Relaxed structures from a DFT study of these cases:
- the reaction OH* + aniline → NHPh* + H2O on amorphous Al2O3 with 7.2 OH per nm²
- the reaction aniline → NHPh* + H* (by N-H scission) on amorphous Al2O3 with 7.2 OH per nm²
- aniline adsorbed on amorphous Al2O3 with 7.2 OH per nm²

They can include metastable forms and reference structures, such as a clean host or a free molecule. Learned potentials proposed many of the starting structures, and made any amorphous part.

A slab (Al36C6H19NO60), relaxed in r2SCAN+rVV10 with the first 52 atoms held:
122
Lattice="10.3634 0 0 -0.0736 10.699 0 0 0 32.5" pbc="T T F"
H 0.559 4.656 6
H 9.607 0.713 6.199
H 5.632 10.403 6.731
O 0.467 5.129 6.829
O 9.748 10.666 6.761
H 9.216 6.821 7.071
O 5.081 10.394 7.52
H 5.85 3.325 7.611
H 1.074 0.032 7.696
O 8.667 6.339 7.703
O 9.895 2.857 7.856
O 7.309 9.059 7.923
O 7.394 1.112 8.008
O 5.21 2.731 8.013
O 2.407 3.369 8.13
Al 9.449 4.684 8.081
Al 1.776 5.05 8.104
O 2.843 6.349 8.106
Al 8.641 10.293 8.097
O 1.708 0.529 8.281
Al 1.059 2.227 8.485
Al 5.694 1.061 8.626
O 7.882 4.029 8.639
O 9.609 8.793 8.656
Al 8.473 2.212 8.85
Al 5.698 9.097 8.78
Al 8.071 7.672 8.858
O 3.776 9.044 9.201
Al 3.864 3.176 9.336
O 0.419 4.942 9.326
O 9.387 0.712 9.424
Al 3.141 7.388 9.432
O 4.031 1.361 9.509
O 6.329 7.542 9.528
Al 2.936 10.63 9.5
O 5.972 10.427 9.972
Al 6.879 4.149 10.114
O 0.801 2.328 10.245
O 5.134 4.168 10.174
Al 10.305 8.272 10.16
O 1.593 7.613 10.329
O 9.011 7.104 10.36
O 7.605 2.534 10.503
O 2.728 4.054 10.619
Al 0.226 0.58 10.739
O 4.096 6.629 10.674
Al 0.954 4.024 10.781
O 1.936 10.629 10.955
O 7.274 5.504 11.122
Al 5.875 6.843 11.183
O 9.971 9.604 11.252
Al 4.009 4.947 11.604
Al 5.888 10.123 11.642
Al 8.89 5.937 11.699
O 10.051 4.552 11.945
Al 8.015 1.817 12.087
Al 1.99 7.267 12.084
O 9.739 1.32 12.214
O 6.371 8.451 12.193
O 4.391 10.537 12.498
O 6.89 0.553 12.578
O 2.473 5.645 12.565
O 5.236 5.968 12.62
O 0.27 7.422 12.667
Al 2.557 10.395 12.696
O 4.512 3.566 12.769
Al 10.097 9.123 12.896
O 2.737 8.531 13.065
O 7.633 3.123 13.18
O 2.311 1.427 13.325
O 8.612 5.93 13.509
O 0.877 10.225 13.536
Al 0.402 1.206 13.71
Al 3.495 2.587 13.837
Al 6.012 3.342 13.776
Al 9.67 4.367 13.797
Al 7.062 8.512 13.873
Al 5.343 0.238 14.043
O 8.814 8.625 13.957
O 0.306 2.925 14.289
Al 2.268 5.35 14.31
Al 5.128 6.144 14.325
O 5.08 1.918 14.505
O 0.548 5.512 14.536
Al 9.962 7.042 14.467
H 1.24 3.251 14.624
O 2.626 3.736 14.807
O 6.488 7.149 14.802
O 6.62 10 14.791
O 6.048 4.718 14.917
O 3.488 6.562 14.868
Al 2.853 8.333 14.938
O 3.862 10.017 14.894
O 9.419 0.931 14.956
Al 7.642 5.636 15.093
O 0.984 8.048 15.188
O 8.653 4.138 15.337
Al 8.058 10.636 15.656
Al 9.154 2.526 15.871
O 8.853 6.74 15.939
H 3.824 10.126 15.862
H 0.799 8.451 16.046
H 8.574 7.59 16.346
O 7.646 1.546 16.413
O 3.079 8.613 16.672
O 8.503 9.378 16.763
H 6.93 1.798 16.995
H 0.606 3.488 17.098
N 10.327 2.718 17.254
H 2.888 7.942 17.326
H 2.597 2.341 17.511
H 9.123 9.623 17.459
C 0.592 1.689 17.937
C 1.994 1.585 18.008
C 10.199 0.707 18.601
H 9.12 0.819 18.636
C 2.599 0.536 18.681
H 3.682 0.475 18.71
C 1.765 10.252 19.308
C 0.38 10.353 19.268
H 2.246 9.433 19.827
H 10.132 9.622 19.789

A slab (Al36C6H19NO60), relaxed in r2SCAN+rVV10 with the first 52 atoms held:
122
Lattice="10.3634 0 0 -0.0736 10.699 0 0 0 32.5" pbc="T T F"
H 0.559 4.656 6
H 9.607 0.713 6.198
H 5.632 10.403 6.731
O 0.467 5.129 6.828
O 9.748 10.666 6.761
H 9.216 6.821 7.071
O 5.081 10.394 7.52
H 5.85 3.325 7.611
H 1.074 0.032 7.696
O 8.667 6.339 7.703
O 9.895 2.857 7.856
O 7.309 9.059 7.923
O 7.394 1.112 8.008
O 5.21 2.731 8.013
O 2.407 3.369 8.13
Al 9.449 4.684 8.081
Al 1.776 5.05 8.104
O 2.843 6.349 8.106
Al 8.641 10.293 8.097
O 1.708 0.529 8.281
Al 1.059 2.227 8.485
Al 5.694 1.061 8.626
O 7.882 4.029 8.639
O 9.609 8.793 8.656
Al 8.473 2.212 8.85
Al 5.698 9.097 8.78
Al 8.071 7.672 8.858
O 3.776 9.044 9.201
Al 3.864 3.176 9.336
O 0.419 4.942 9.326
O 9.387 0.712 9.424
Al 3.141 7.388 9.432
O 4.031 1.361 9.509
O 6.329 7.542 9.528
Al 2.936 10.63 9.5
O 5.972 10.427 9.972
Al 6.879 4.149 10.114
O 0.801 2.328 10.245
O 5.134 4.168 10.174
Al 10.305 8.272 10.16
O 1.593 7.613 10.329
O 9.011 7.104 10.36
O 7.605 2.534 10.503
O 2.728 4.054 10.619
Al 0.226 0.58 10.739
O 4.096 6.629 10.674
Al 0.954 4.024 10.781
O 1.936 10.629 10.955
O 7.274 5.504 11.122
Al 5.875 6.843 11.183
O 9.971 9.604 11.252
Al 4.009 4.947 11.604
Al 5.899 10.122 11.642
Al 8.889 5.935 11.697
O 10.052 4.551 11.949
Al 8.021 1.816 12.085
Al 1.987 7.27 12.084
O 9.746 1.32 12.221
O 6.377 8.447 12.192
O 4.398 10.53 12.496
O 6.908 0.546 12.573
O 2.468 5.649 12.561
O 5.236 5.968 12.618
O 0.268 7.434 12.673
Al 2.561 10.391 12.698
O 4.509 3.569 12.774
Al 10.09 9.134 12.899
O 2.746 8.526 13.066
O 7.631 3.12 13.176
O 2.312 1.428 13.312
O 8.61 5.941 13.506
O 0.886 10.222 13.533
Al 0.421 1.207 13.714
Al 3.491 2.586 13.839
Al 6.011 3.338 13.774
Al 9.671 4.369 13.803
Al 7.059 8.513 13.874
Al 5.326 0.234 14.047
O 8.811 8.643 13.977
O 0.294 2.919 14.321
Al 2.258 5.353 14.305
Al 5.125 6.137 14.321
O 5.078 1.914 14.499
O 0.54 5.518 14.534
Al 9.961 7.048 14.464
H 1.257 3.261 14.647
O 2.59 3.73 14.776
O 6.483 7.148 14.801
O 6.604 10 14.789
O 6.044 4.716 14.913
O 3.489 6.552 14.865
Al 2.854 8.327 14.937
O 3.808 10.036 14.886
O 9.459 0.909 14.982
Al 7.636 5.636 15.084
O 0.986 8.05 15.186
O 8.638 4.142 15.33
Al 8.048 10.652 15.65
Al 9.196 2.527 15.838
H 3.724 10.282 15.823
O 8.851 6.742 15.941
H 0.843 8.336 16.097
H 8.567 7.588 16.346
O 7.642 1.569 16.366
O 3.065 8.517 16.69
H 6.844 1.862 16.81
O 8.494 9.408 16.779
H 0.961 0.441 16.98
H 3.071 7.725 17.226
N 10.26 2.883 17.282
C 1.641 1.185 17.388
C 1.18 2.497 17.603
H 10.116 3.847 17.562
H 8.731 9.634 17.679
H 3.143 10.47 17.652
C 2.932 0.815 17.75
C 2.087 3.412 18.177
C 3.817 1.737 18.3
H 1.754 4.432 18.348
C 3.377 3.042 18.509
H 4.81 1.43 18.61
H 4.043 3.778 18.948

A slab (Al36C6H21NO61), relaxed in r2SCAN+rVV10 with the first 52 atoms held:
125
Lattice="10.3634 0 0 -0.0736 10.699 0 0 0 32.5" pbc="T T F"
H 0.559 4.656 6
H 9.607 0.713 6.198
H 5.632 10.403 6.731
O 0.467 5.129 6.828
O 9.748 10.666 6.761
H 9.216 6.821 7.071
O 5.081 10.394 7.52
H 5.85 3.325 7.611
H 1.074 0.032 7.696
O 8.667 6.339 7.703
O 9.895 2.857 7.856
O 7.309 9.059 7.923
O 7.394 1.112 8.008
O 5.21 2.731 8.013
O 2.407 3.369 8.13
Al 9.449 4.684 8.081
Al 1.776 5.05 8.104
O 2.843 6.349 8.106
Al 8.641 10.293 8.097
O 1.708 0.529 8.281
Al 1.059 2.227 8.485
Al 5.694 1.061 8.626
O 7.882 4.029 8.639
O 9.609 8.793 8.656
Al 8.473 2.212 8.85
Al 5.698 9.097 8.78
Al 8.071 7.672 8.858
O 3.776 9.044 9.201
Al 3.864 3.176 9.336
O 0.419 4.942 9.326
O 9.387 0.712 9.424
Al 3.141 7.388 9.432
O 4.031 1.361 9.509
O 6.329 7.542 9.528
Al 2.936 10.63 9.5
O 5.972 10.427 9.972
Al 6.879 4.149 10.114
O 0.801 2.328 10.245
O 5.134 4.168 10.174
Al 10.305 8.272 10.16
O 1.593 7.613 10.329
O 9.011 7.104 10.36
O 7.605 2.534 10.503
O 2.728 4.054 10.619
Al 0.226 0.58 10.739
O 4.096 6.629 10.674
Al 0.954 4.024 10.782
O 1.936 10.629 10.955
O 7.274 5.504 11.122
Al 5.875 6.843 11.183
O 9.971 9.604 11.252
Al 4.009 4.947 11.604
Al 5.887 10.12 11.642
Al 8.888 5.932 11.726
O 10.061 4.549 11.961
Al 8.02 1.818 12.09
Al 1.998 7.277 12.073
O 9.736 1.312 12.21
O 6.368 8.448 12.198
O 4.385 10.544 12.498
O 6.872 0.566 12.582
O 2.478 5.649 12.557
O 5.234 5.977 12.613
O 0.285 7.434 12.661
Al 2.55 10.398 12.683
O 4.506 3.588 12.791
Al 10.103 9.139 12.901
O 2.76 8.529 13.06
O 7.655 3.118 13.197
O 2.306 1.442 13.309
O 8.618 5.935 13.542
O 0.897 10.238 13.522
Al 0.379 1.224 13.726
Al 3.52 2.549 13.794
Al 6.036 3.345 13.787
Al 9.641 4.347 13.849
Al 7.073 8.483 13.876
Al 5.366 0.231 14.03
O 8.819 8.629 13.951
Al 2.256 5.387 14.283
Al 5.16 6.139 14.313
O 0.202 2.887 14.393
Al 9.959 7.027 14.422
O 5.075 1.911 14.496
O 0.56 5.507 14.549
H 1.595 3.334 14.788
O 2.568 3.704 14.786
O 6.614 9.972 14.78
O 6.029 4.707 14.901
O 3.503 6.539 14.867
O 6.483 7.158 14.855
Al 2.868 8.334 14.926
O 3.888 9.994 14.908
O 9.449 0.814 14.965
O 1.012 8.048 15.149
Al 7.615 5.636 15.343
O 8.65 4.162 15.413
Al 8.024 10.647 15.654
Al 9.229 2.499 15.792
O 8.956 6.835 15.946
H 3.895 10.103 15.873
H 0.799 8.43 16.007
O 7.602 1.585 16.253
H 8.68 7.704 16.31
O 3.086 8.568 16.687
H 6.856 1.92 16.756
O 8.389 9.427 16.855
O 10.02 2.457 17.341
H 4.443 6.129 17.325
H 2.788 7.893 17.295
N 7.058 5.7 17.364
H 0.406 3.033 17.483
H 6.805 6.673 17.524
H 8.962 9.704 17.573
C 4.712 5.159 17.732
H 7.955 5.536 17.815
C 6.051 4.809 17.854
H 2.687 4.519 17.985
C 3.731 4.248 18.096
C 6.415 3.571 18.371
H 7.466 3.315 18.476
C 4.079 2.996 18.59
C 5.422 2.666 18.734
H 3.309 2.286 18.867
H 5.703 1.701 19.14
